Relaxed structures: I41md NbAs(001) on P63/mmc WSe2(0001)

5 cells of NbAs(001) on 6 of WSe2(0001), with [010] along [11-20]; the film is strained by −0.7% and −4.5% in the plane and +2.9% along its normal. The learned potential PET-MAD placed the film on the substrate, for up to three pairs of terminations. DFT then relaxed up to 6 Å on each side of the interface, with the rest of the substrate held and the rest of the film rigid, and the same atoms of each slab alone.

The interface (20 As, 20 Nb, 48 Se and 24 W atoms), relaxed in r2SCAN+rVV10:
112
Lattice="3.2993 0 0 0 17.1438 0 0 0 50.4" pbc="T T F"
Se 1.656 0.946 7.482
Se 0.006 3.803 7.482
Se 1.656 6.66 7.482
Se 0.006 9.517 7.482
Se 1.656 12.375 7.482
Se 0.006 15.232 7.482
W 0.004 1.898 9.145
W 1.653 4.755 9.145
W 0.004 7.613 9.145
W 1.653 10.47 9.145
W 0.004 13.327 9.145
W 1.653 16.185 9.145
Se 1.653 0.945 10.806
Se 0.004 3.802 10.806
Se 1.653 6.66 10.806
Se 0.004 9.517 10.806
Se 1.653 12.374 10.806
Se 0.004 15.232 10.806
Se 0 1.905 14.121
Se 1.65 4.762 14.121
Se 0 7.619 14.121
Se 1.65 10.477 14.121
Se 0 13.334 14.121
Se 1.65 16.191 14.121
W 1.65 0.952 15.788
W 0 3.81 15.788
W 1.65 6.667 15.788
W 0 9.524 15.788
W 1.65 12.382 15.788
W 0 15.239 15.788
Se 0 1.905 17.454
Se 1.65 4.762 17.454
Se 0 7.619 17.454
Se 1.65 10.477 17.454
Se 0 13.334 17.454
Se 1.65 16.191 17.454
Se 1.65 0.952 20.663
Se 0 3.81 20.663
Se 1.65 6.667 20.663
Se 0 9.524 20.663
Se 1.65 12.382 20.663
Se 0 15.239 20.663
W 0 1.905 22.329
W 1.65 4.762 22.329
W 0 7.619 22.329
W 1.65 10.477 22.329
W 0 13.334 22.329
W 1.65 16.191 22.329
Se 1.65 0.952 23.996
Se 0 3.81 23.996
Se 1.65 6.667 23.996
Se 0 9.524 23.996
Se 1.65 12.382 23.996
Se 0 15.239 23.996
Se 3.281 7.62 27.225
Se 1.625 10.481 27.185
Se 3.28 13.331 27.245
Se 3.286 1.904 27.279
Se 1.634 4.73 27.297
Se 1.635 16.158 27.269
W 1.636 0.91 28.919
W 1.633 6.68 28.9
W 3.273 9.562 28.855
W 1.63 12.355 28.885
W 3.284 15.213 28.938
W 3.284 3.805 28.968
Se 3.286 1.859 30.609
Se 3.282 7.662 30.561
Se 1.621 10.474 30.613
Se 3.281 13.245 30.609
Se 1.634 4.834 30.68
Se 1.636 16.177 30.673
Nb 0.01 15.196 32.813
Nb 0.011 4.803 32.984
Nb 0.016 11.632 32.97
Nb 0.008 1.39 33.145
Nb 0.011 8.25 33.092
As 1.66 13.416 33.858
As 1.659 3.128 34.007
As 1.659 6.514 33.985
As 1.664 9.961 33.993
As 1.659 16.8 33.985
Nb 1.659 1.381 35.944
Nb 1.659 8.247 35.938
Nb 1.659 11.71 35.887
Nb 1.658 15.083 35.893
Nb 1.658 4.824 35.962
As 0.009 3.099 36.976
As 0.009 6.541 36.977
As 0.01 9.987 36.957
As 0.009 13.391 36.956
As 0.009 16.797 36.962
Nb 1.659 3.108 38.967
Nb 1.659 6.536 38.967
Nb 1.659 9.965 38.967
Nb 1.659 13.394 38.967
Nb 1.659 16.823 38.967
As 0.009 1.392 39.983
As 0.009 4.821 39.983
As 0.009 8.249 39.983
As 0.009 11.678 39.983
As 0.009 15.107 39.983
Nb 0.005 3.107 41.963
Nb 0.005 6.536 41.963
Nb 0.005 9.964 41.963
Nb 0.005 13.393 41.963
Nb 0.005 16.822 41.963
As 1.653 1.391 42.971
As 1.653 4.82 42.971
As 1.653 8.249 42.971
As 1.653 11.678 42.971
As 1.653 15.106 42.971

The strained slab of I41md NbAs(001) alone (20 As and 20 Nb atoms), relaxed in r2SCAN+rVV10:
40
Lattice="3.2993 0 0 0 17.1438 0 0 0 23.04" pbc="T T F"
Nb 0.008 1.383 6.518
Nb 0.008 4.812 6.518
Nb 0.008 8.241 6.518
Nb 0.008 11.67 6.518
Nb 0.008 15.098 6.518
As 1.658 3.098 7.432
As 1.658 6.527 7.432
As 1.658 9.956 7.432
As 1.658 13.384 7.432
As 1.658 16.813 7.432
Nb 1.658 1.384 9.4
Nb 1.658 4.812 9.4
Nb 1.658 8.241 9.4
Nb 1.658 11.67 9.4
Nb 1.658 15.099 9.4
As 0.009 3.098 10.44
As 0.009 6.527 10.44
As 0.009 9.956 10.44
As 0.009 13.384 10.44
As 0.009 16.813 10.44
Nb 1.659 3.099 12.438
Nb 1.659 6.527 12.438
Nb 1.659 9.956 12.438
Nb 1.659 13.385 12.438
Nb 1.659 16.814 12.438
As 0.009 1.383 13.454
As 0.009 4.812 13.454
As 0.009 8.24 13.454
As 0.009 11.669 13.454
As 0.009 15.098 13.454
Nb 0.005 3.098 15.434
Nb 0.005 6.527 15.434
Nb 0.005 9.955 15.434
Nb 0.005 13.384 15.434
Nb 0.005 16.813 15.434
As 1.652 1.382 16.442
As 1.652 4.811 16.442
As 1.652 8.24 16.442
As 1.652 11.669 16.442
As 1.652 15.097 16.442
